Relaxed surfaces of ZrO2 (I41/amd)

Miller indices refer to the conventional cell with roughly a = 4.0 Å, c = 10.7 Å. A slab's termination, or an adsorbate's site, needn't be the most stable one. Unless it was free, the lattice is the bulk crystal's, which may come from another functional.

A (100) slab (16 O and 8 Zr atoms), relaxed in r2SCAN:
24
Lattice="4.0137 0 0 0 10.6955 0 0 0 21.0206" pbc="T T F"
O 2.007 0.479 7.377
O 0 2.195 7.377
O 2.007 4.629 7.473
O 0 8.74 7.473
Zr 2.007 2.694 7.688
Zr 0 10.676 7.688
Zr 2.007 5.352 9.328
Zr 0 8.018 9.328
O 0 5.873 9.37
O 2.007 7.497 9.37
O 2.007 3.108 9.597
O 0 10.262 9.597
O 2.007 4.914 11.423
O 0 8.455 11.423
Zr 0 0.004 11.692
O 2.007 0.525 11.651
O 0 2.149 11.651
Zr 2.007 2.67 11.692
Zr 2.007 5.328 13.333
Zr 0 8.041 13.333
O 2.007 3.393 13.547
O 0 9.977 13.547
O 0 5.826 13.644
O 2.007 7.543 13.644

A (100) slab with F added as an adsorbate (1 F, 32 O and 16 Zr atoms, net moment 1 μB), relaxed in r2SCAN with the first 24 atoms held:
49
Lattice="8.0274 0 0 0 10.6955 0 0 0 21.0206" pbc="T T F"
O 2.007 0.479 6.127
O 6.021 0.479 6.127
O 0 2.195 6.127
O 4.014 2.195 6.127
O 2.007 4.629 6.223
O 6.021 4.629 6.223
O 0 8.74 6.223
O 4.014 8.74 6.223
Zr 2.007 2.694 6.438
Zr 6.021 2.694 6.438
Zr 0 10.676 6.438
Zr 4.014 10.676 6.438
Zr 2.007 5.352 8.078
Zr 6.021 5.352 8.078
O 0 5.873 8.12
O 4.014 5.873 8.12
O 2.007 7.497 8.12
O 6.021 7.497 8.12
Zr 0 8.018 8.078
Zr 4.014 8.018 8.078
O 2.007 3.108 8.347
O 6.021 3.108 8.347
O 0 10.262 8.347
O 4.014 10.262 8.347
O 6.022 4.89 10.153
O 0.015 8.439 10.158
O 4.002 8.439 10.158
O 2.017 5.008 10.261
O 2.009 0.486 10.446
O 6.022 0.484 10.421
O 0.001 2.112 10.365
O 4.016 2.112 10.37
Zr 6.023 2.629 10.429
Zr 2.01 2.602 10.456
Zr 4.022 10.651 10.464
Zr 8.023 10.651 10.463
Zr 6.023 5.282 12.069
Zr 0.02 7.967 12.065
Zr 3.998 7.966 12.065
O 1.999 3.318 12.265
O 6.024 3.342 12.272
O 0.002 5.764 12.322
O 4.015 5.763 12.324
O 4.025 9.905 12.298
O 8.02 9.905 12.298
O 2.009 7.494 12.425
O 6.022 7.483 12.362
Zr 2.009 5.258 12.65
F 2.009 5.311 14.566

A (100) slab with F added as an adsorbate (1 F, 32 O and 16 Zr atoms, net moment 1 μB), relaxed in r2SCAN with the first 24 atoms held:
49
Lattice="8.0274 0 0 0 10.6955 0 0 0 21.0206" pbc="T T F"
O 2.007 0.479 6.127
O 6.021 0.479 6.127
O 0 2.195 6.127
O 4.014 2.195 6.127
O 2.007 4.629 6.223
O 6.021 4.629 6.223
O 0 8.74 6.223
O 4.014 8.74 6.223
Zr 2.007 2.694 6.438
Zr 6.021 2.694 6.438
Zr 0 10.676 6.438
Zr 4.014 10.676 6.438
Zr 2.007 5.352 8.078
Zr 6.021 5.352 8.078
O 0 5.873 8.12
O 4.014 5.873 8.12
O 2.007 7.497 8.12
O 6.021 7.497 8.12
Zr 0 8.018 8.078
Zr 4.014 8.018 8.078
O 2.007 3.108 8.347
O 6.021 3.108 8.347
O 0 10.262 8.347
O 4.014 10.262 8.347
O 7.86 8.49 10.15
O 2.006 4.846 10.172
O 6.022 4.918 10.187
O 4.177 8.489 10.15
O 2.006 0.508 10.358
O 4.016 2.141 10.399
O 8.023 2.141 10.398
Zr 2.006 2.66 10.426
Zr 6.02 2.669 10.448
Zr 4.013 10.686 10.441
Zr 8.024 10.687 10.442
O 6.019 0.523 10.466
O 2.004 7.43 11.261
Zr 0.01 8.009 12.043
Zr 3.998 8.01 12.044
Zr 2.006 5.298 12.099
Zr 6.02 5.328 12.096
O 2.004 3.377 12.295
O 6.02 3.397 12.305
O 6.018 7.562 12.307
O 0.118 9.925 12.294
O 3.89 9.925 12.294
O 0.01 5.836 12.436
O 4.003 5.833 12.431
F 2.017 7.486 13.356

A (100) slab (32 O and 16 Zr atoms), relaxed in r2SCAN with the first 24 atoms held:
48
Lattice="8.0274 0 0 0 10.6955 0 0 0 21.0206" pbc="T T F"
O 2.007 0.479 6.127
O 6.021 0.479 6.127
O 0 2.195 6.127
O 4.014 2.195 6.127
O 2.007 4.629 6.223
O 6.021 4.629 6.223
O 0 8.74 6.223
O 4.014 8.74 6.223
Zr 2.007 2.694 6.438
Zr 6.021 2.694 6.438
Zr 0 10.676 6.438
Zr 4.014 10.676 6.438
Zr 2.007 5.352 8.078
Zr 6.021 5.352 8.078
O 0 5.873 8.12
O 4.014 5.873 8.12
O 2.007 7.497 8.12
O 6.021 7.497 8.12
Zr 0 8.018 8.078
Zr 4.014 8.018 8.078
O 2.007 3.108 8.347
O 6.021 3.108 8.347
O 0 10.262 8.347
O 4.014 10.262 8.347
O 2.007 4.914 10.172
O 6.021 4.913 10.172
O -0.001 8.456 10.174
O 4.015 8.456 10.174
Zr 0 0.002 10.443
Zr 4.014 0.002 10.443
O 2.007 0.524 10.402
O 6.021 0.522 10.404
O 0 2.148 10.397
O 4.015 2.147 10.396
Zr 2.007 2.668 10.44
Zr 6.021 2.669 10.441
Zr 2.007 5.326 12.081
Zr 6.021 5.327 12.081
Zr 0.001 8.04 12.083
Zr 4.014 8.04 12.083
O 2.008 3.39 12.295
O 6.021 3.392 12.296
O 0.003 9.974 12.299
O 4.012 9.975 12.299
O 0 5.825 12.39
O 4.014 5.825 12.39
O 2.007 7.541 12.396
O 6.021 7.542 12.396

A (100) slab (32 O and 16 Zr atoms), relaxed in HSE06+D4 with the first 24 atoms held:
48
Lattice="8.0274 0 0 0 10.6955 0 0 0 21.0206" pbc="T T F"
O 2.007 0.479 6.127
O 6.021 0.479 6.127
O 0 2.195 6.127
O 4.014 2.195 6.127
O 2.007 4.629 6.223
O 6.021 4.629 6.223
O 0 8.74 6.223
O 4.014 8.74 6.223
Zr 2.007 2.694 6.438
Zr 6.021 2.694 6.438
Zr 0 10.676 6.438
Zr 4.014 10.676 6.438
Zr 2.007 5.352 8.078
Zr 6.021 5.352 8.078
O 0 5.873 8.12
O 4.014 5.873 8.12
O 2.007 7.497 8.12
O 6.021 7.497 8.12
Zr 0 8.018 8.078
Zr 4.014 8.018 8.078
O 2.007 3.108 8.347
O 6.021 3.108 8.347
O 0 10.262 8.347
O 4.014 10.262 8.347
O 2.007 4.906 10.145
O 6.021 4.906 10.145
O 0 8.464 10.145
O 4.014 8.464 10.145
Zr 0 0.012 10.421
Zr 4.014 0.012 10.421
O 2.007 0.532 10.383
O 6.021 0.532 10.383
O 0 2.142 10.383
O 4.014 2.142 10.383
Zr 2.007 2.662 10.421
Zr 6.021 2.662 10.421
Zr 2.007 5.335 12.036
Zr 6.021 5.335 12.036
Zr 0 8.034 12.036
Zr 4.014 8.034 12.036
O 2.007 3.411 12.257
O 6.021 3.411 12.257
O 0 5.835 12.33
O 4.014 5.835 12.33
O 2.007 7.534 12.33
O 6.021 7.534 12.33
O 0 9.959 12.257
O 4.014 9.959 12.257

A (100) slab with F added as an adsorbate (1 F, 32 O and 16 Zr atoms, net moment 1 μB), relaxed in HSE06+D4 with the first 24 atoms held:
49
Lattice="8.0274 0 0 0 10.6955 0 0 0 21.0206" pbc="T T F"
O 2.007 0.479 6.127
O 6.021 0.479 6.127
O 0 2.195 6.127
O 4.014 2.195 6.127
O 2.007 4.629 6.223
O 6.021 4.629 6.223
O 0 8.74 6.223
O 4.014 8.74 6.223
Zr 2.007 2.694 6.438
Zr 6.021 2.694 6.438
Zr 0 10.676 6.438
Zr 4.014 10.676 6.438
Zr 2.007 5.352 8.078
Zr 6.021 5.352 8.078
O 0 5.873 8.12
O 4.014 5.873 8.12
O 2.007 7.497 8.12
O 6.021 7.497 8.12
Zr 0 8.018 8.078
Zr 4.014 8.018 8.078
O 2.007 3.108 8.347
O 6.021 3.108 8.347
O 0 10.262 8.347
O 4.014 10.262 8.347
O 6.021 4.877 10.133
O 0.013 8.44 10.13
O 4.001 8.44 10.13
O 2.009 5.03 10.24
O 0 2.093 10.348
O 4.015 2.093 10.349
O 2.008 0.483 10.431
O 6.021 0.483 10.405
Zr 2.008 2.569 10.432
Zr 6.021 2.614 10.409
Zr 4.025 10.65 10.446
Zr 8.018 10.65 10.446
Zr 6.021 5.279 12.034
Zr 0.017 7.952 12.019
Zr 3.997 7.952 12.019
O 2.005 3.342 12.202
O 6.022 3.345 12.232
O 0 5.763 12.287
O 4.015 5.762 12.287
O 6.021 7.467 12.287
O 4.022 9.879 12.26
O 8.021 9.879 12.26
O 2.007 7.474 12.357
Zr 2.007 5.264 12.62
F 2.008 5.314 14.529
